Relaxed point defects in Ti4N5 (I4/m)

Each is one defect in a periodic cell, named by the atoms that it adds and removes. Nearby atoms may have rearranged, and its site needn't be the most stable one. Unless it was free, the lattice is the bulk crystal's, which may come from another functional.

Zn in place of one Ti atom (N40Ti31Zn), relaxed in r2SCAN:
72
Lattice="-6.6548 6.6548 0 -6.6548 -6.6548 0 6.6548 0 8.2663" pbc="T T T"
Zn -5.98 -4.803 0
N -7.904 -4.037 0
N -5.412 -2.497 0
Ti -7.325 -1.934 0
N -9.231 -1.245 0
N -2.613 -1.226 0
Ti -11.463 -0.672 0
Ti -4.695 -0.682 0
N -6.652 0.019 0
Ti -8.588 0.678 0
Ti -1.871 0.685 0
N -10.644 1.192 0
N -4.051 1.251 0
Ti -5.977 1.892 0
N -7.884 2.58 0
N -5.419 4.054 0
Ti -7.356 4.701 0
N -6.69 6.521 0
Ti -4.044 -5.252 2.022
N -3.332 -3.327 2.05
Ti -1.413 2.653 2.043
N -5.902 -4.525 2.148
Ti -5.254 -2.652 2.058
N -7.384 -2.088 2.072
N -0.743 -2.11 2.073
Ti -9.287 -1.378 2.053
Ti -2.639 -1.394 2.067
N -4.556 -0.712 2.072
N -8.76 0.719 2.072
N -2.081 0.731 2.06
Ti -4.008 1.405 2.06
N -5.911 2.1 2.061
Ti -8.085 2.642 2.072
N -3.323 3.329 2.067
Ti -5.235 4.006 2.067
N -4.568 5.936 2.058
N -4.047 -5.425 4.138
N -1.232 -4.063 4.123
N -5.419 -2.572 4.143
Ti -7.334 -1.906 4.136
Ti -0.68 -1.906 4.131
N -2.61 -1.231 4.131
Ti -4.703 -0.693 4.126
Ti 1.951 -0.693 4.14
N -6.658 0.001 4.131
N -0.003 0.001 4.136
Ti -8.603 0.7 4.135
Ti -1.949 0.7 4.132
N -4.047 1.23 4.128
Ti -5.98 1.886 4.131
Ti 0.675 1.886 4.135
N -1.232 2.592 4.143
N -5.419 4.083 4.123
N -2.61 5.424 4.135
N -5.902 2.13 6.118
N -2.081 -5.924 6.206
Ti -1.413 -4.002 6.223
N -3.323 -3.326 6.199
Ti 1.401 -2.652 6.209
Ti -5.235 -2.649 6.199
N -0.729 -2.088 6.195
Ti -2.632 -1.378 6.213
N -4.568 -0.719 6.209
N 2.099 -0.712 6.194
N -2.105 0.719 6.194
Ti -4.044 1.403 6.244
Ti 2.646 1.405 6.207
N 0.744 2.1 6.206
Ti -1.431 2.642 6.194
N -3.332 3.327 6.216
N -0.743 4.544 6.194
Ti -2.639 5.26 6.2

Zn in place of one N atom (N39Ti32Zn), relaxed in r2SCAN:
72
Lattice="-6.6548 6.6548 0 -6.6548 -6.6548 0 6.6548 0 8.2663" pbc="T T T"
Zn 0.004 0.002 1.725
N -5.928 -4.585 2.042
N -7.362 -2.076 2.048
N -0.72 -2.065 2.042
N -4.572 -0.709 2.048
N -8.73 0.713 2.048
N -2.064 0.726 2.042
N -5.94 2.08 2.048
N -4.584 5.933 2.042
Ti -3.961 -5.169 2.056
N -3.324 -3.325 2.052
Ti -5.335 -2.6 2.063
Ti -2.687 -1.482 2.056
Ti -9.254 -1.315 2.063
Ti -4.049 1.319 2.063
Ti -7.968 2.604 2.063
Ti -1.48 2.693 2.056
N -3.324 3.329 2.052
Ti -5.168 3.966 2.056
N 0.004 0.002 4.011
N -4.038 -5.401 4.1
N -1.225 -4.034 4.125
N -5.423 -2.617 4.125
Ti -0.693 -1.963 4.124
Ti -7.355 -1.911 4.123
N -2.61 -1.25 4.1
Ti -4.737 -0.702 4.123
Ti 1.968 -0.694 4.124
N -6.651 0.002 4.118
Ti -8.565 0.706 4.123
Ti -1.961 0.698 4.124
N -4.032 1.231 4.125
Ti -5.947 1.915 4.123
Ti 0.7 1.966 4.124
N -1.248 2.615 4.1
N -5.4 4.043 4.1
N -2.615 5.428 4.125
N -2.079 -5.931 6.192
Ti -1.38 -4.021 6.173
N -3.324 -3.325 6.171
Ti -5.267 -2.63 6.173
Ti 1.423 -2.623 6.156
N -0.706 -2.083 6.167
Ti -2.621 -1.418 6.157
N -4.569 -0.72 6.192
N 2.089 -0.708 6.167
N -2.082 0.712 6.167
Ti -4.019 1.386 6.173
Ti 2.628 1.422 6.157
N -5.929 2.084 6.192
N 0.713 2.087 6.167
Ti -1.416 2.627 6.157
N -3.324 3.329 6.17
N -0.719 4.575 6.191
Ti -2.629 5.273 6.173
Ti 0.775 -4.498 8.229
N -1.208 -4.082 8.248
N 1.259 -2.618 8.239
Ti -0.692 -1.886 8.234
N -2.616 -1.253 8.239
N 4.087 -1.21 8.248
Ti -4.497 -0.769 8.229
Ti 1.893 -0.694 8.234
N 0.003 0.002 8.233
Ti -1.886 0.698 8.234
Ti 4.504 0.773 8.229
N -4.08 1.214 8.248
N 2.623 1.257 8.239
Ti 0.699 1.89 8.234
N -1.252 2.622 8.239
N 1.215 4.086 8.248
Ti -0.768 4.502 8.229
